Relaxed structures from a DFT study of these cases:
- solid Zr(C9H18N2O)2 (C9H18N2O has SMILES CC1(C)C[N-]CCOCC[N-]C1); molecular crystal, 4 formula units per primitive cell
- gaseous Zr(C9H18N2O)2 (C9H18N2O has SMILES CC1(C)C[N-]CCOCC[N-]C1); 4 formula units per primitive cell

They can include metastable forms, forms that only their symmetry keeps from distorting, and reference structures, such as a clean host or a free molecule. Many lattices were held, and may come from another functional.

The crystal (Zr(C9H18N2O)2), relaxed in rev-vdW-DF2 with the lattice free:
{"group": "P2_1/c", "cell": {"a": 10.317, "b": 11.225, "c": 16.809, "beta": 90.48}, "sites": [["C", "4e", 0.0208, 0.0103, 0.6214], ["C", "4e", 0.0576, 0.6576, 0.6909], ["C", "4e", 0.0645, 0.062, 0.7014], ["C", "4e", 0.071, 0.6884, 0.9411], ["C", "4e", 0.1048, 0.5939, 0.4463], ["C", "4e", 0.1643, 0.7103, 0.4156], ["C", "4e", 0.1741, 0.6976, 0.3244], ["C", "4e", 0.1987, 0.703, 0.6983], ["C", "4e", 0.2309, 0.2062, 0.4575], ["C", "4e", 0.2516, 0.1356, 0.1948], ["C", "4e", 0.2986, 0.7257, 0.4539], ["C", "4e", 0.3151, 0.2348, 0.3166], ["C", "4e", 0.3512, 0.2237, 0.4058], ["C", "4e", 0.3865, 0.0889, 0.17], ["C", "4e", 0.4155, 0.1579, 0.9299], ["C", "4e", 0.4532, 0.1245, 0.4217], ["C", "4e", 0.4538, 0.5078, 0.2357], ["C", "4e", 0.4677, 0.0468, 0.6529], ["H", "4e", 0.0003, 0.0855, 0.3705], ["H", "4e", 0.0092, 0.5774, 0.4185], ["H", "4e", 0.0136, 0.2269, 0.7931], ["H", "4e", 0.0284, 0.2176, 0.5754], ["H", "4e", 0.035, 0.6278, 0.6298], ["H", "4e", 0.0729, 0.6856, 0.0074], ["H", "4e", 0.0735, 0.6844, 0.3016], ["H", "4e", 0.0917, 0.5978, 0.5113], ["H", "4e", 0.0936, 0.156, 0.6946], ["H", "4e", 0.1023, 0.0156, 0.5786], ["H", "4e", 0.1468, 0.0119, 0.7274], ["H", "4e", 0.1571, 0.2252, 0.9443], ["H", "4e", 0.1675, 0.5168, 0.4334], ["H", "4e", 0.1757, 0.0768, 0.1696], ["H", "4e", 0.1846, 0.1181, 0.4505], ["H", "4e", 0.205, 0.709, 0.1677], ["H", "4e", 0.2246, 0.6114, 0.3134], ["H", "4e", 0.2378, 0.2241, 0.1659], ["H", "4e", 0.2582, 0.2143, 0.521], ["H", "4e", 0.2613, 0.1794, 0.8098], ["H", "4e", 0.2636, 0.6426, 0.6652], ["H", "4e", 0.2915, 0.7203, 0.5193], ["H", "4e", 0.3448, 0.6879, 0.9405], ["H", "4e", 0.3463, 0.0832, 0.925], ["H", "4e", 0.3644, 0.6544, 0.4339], ["H", "4e", 0.3742, 0.0366, 0.62], ["H", "4e", 0.3774, 0.0359, 0.7708], ["H", "4e", 0.3844, 0.0545, 0.1084], ["H", "4e", 0.408, 0.2477, 0.2844], ["H", "4e", 0.4313, 0.604, 0.2314], ["H", "4e", 0.4497, 0.162, 0.9921], ["H", "4e", 0.4537, 0.6566, 0.1031], ["H", "4e", 0.4613, 0.159, 0.1736], ["H", "4e", 0.4692, 0.1191, 0.4871], ["H", "4e", 0.4843, 0.1437, 0.6596], ["H", "4e", 0.4992, 0.1378, 0.8917], ["N", "4e", 0.096, 0.5708, 0.9077], ["N", "4e", 0.2376, 0.1392, 0.2807], ["N", "4e", 0.2408, 0.7074, 0.7811], ["N", "4e", 0.4234, 0.0068, 0.389], ["O", "4e", 0.045, 0.5573, 0.7449], ["O", "4e", 0.422, 0.5067, 0.7238], ["Zr", "4e", 0.2488, 0.534, 0.8304]]}

A free molecule (18 C, 36 H, 4 N, 2 O and 1 Zr atoms), relaxed in rev-vdW-DF2:
61
pbc="F F F"
H -2.204 -0.058 -3.273
H -0.667 -0.346 -2.425
H -0.661 0.506 -3.972
H -1.376 2.876 -4.228
H -2.274 3.689 -2.919
H -2.993 2.292 -3.764
H 3.34 -3.913 0.912
H 4.567 -2.623 0.8
H 3.981 -3.425 -0.679
H 3.935 -0.306 0.014
H 2.397 -0.019 -0.835
H 3.585 -1.122 -1.536
H -2.571 0.251 1.884
H -3.699 1.381 1.114
H -2.456 2.705 -0.747
H -3.386 1.431 -1.553
H 0.578 2.422 -2.883
H -0.236 3.426 -1.67
H 1.75 -2.557 2.075
H 3.054 -1.361 2.179
H 1.817 -2.927 -1.627
H 1.189 -3.626 -0.124
H -2.126 3.248 1.296
H -2.075 2.418 2.878
H -0.361 3.851 0.555
H 0.836 3.698 1.883
H -0.161 -2.766 3.012
H -1.411 -1.683 3.689
H -2.356 -3.377 0.98
H -0.605 -3.648 1.265
H 1.87 3.411 -0.429
H 2.095 1.999 0.626
H -0.117 0.315 3.179
H 1.048 -0.823 3.881
H -1.017 -3.591 -1.178
H -1.879 -2.044 -1.032
N -2.046 0.719 -0.084
N 0.676 1.683 -0.892
N 1.158 -0.532 1.757
N 0.196 -1.867 -0.75
O -0.446 2.059 1.612
O -1.259 -1.699 1.6
C -1.225 0.387 -3.032
C -2.051 2.709 -3.374
C 3.677 -3.051 0.312
C 3.143 -0.791 -0.581
C -2.624 1.108 1.19
C -2.376 1.67 -1.148
C -0.041 2.37 -1.958
C 2.13 -1.618 1.612
C 1.412 -2.659 -0.624
C -1.861 2.304 1.8
C -1.409 1.754 -2.355
C 2.566 -1.998 0.175
C 0.33 3.156 1.063
C -0.637 -1.777 2.906
C -1.348 -2.941 0.854
C 1.335 2.569 0.061
C 0.404 -0.64 2.993
C -1.039 -2.631 -0.617
Zr -0.071 0.015 0.134
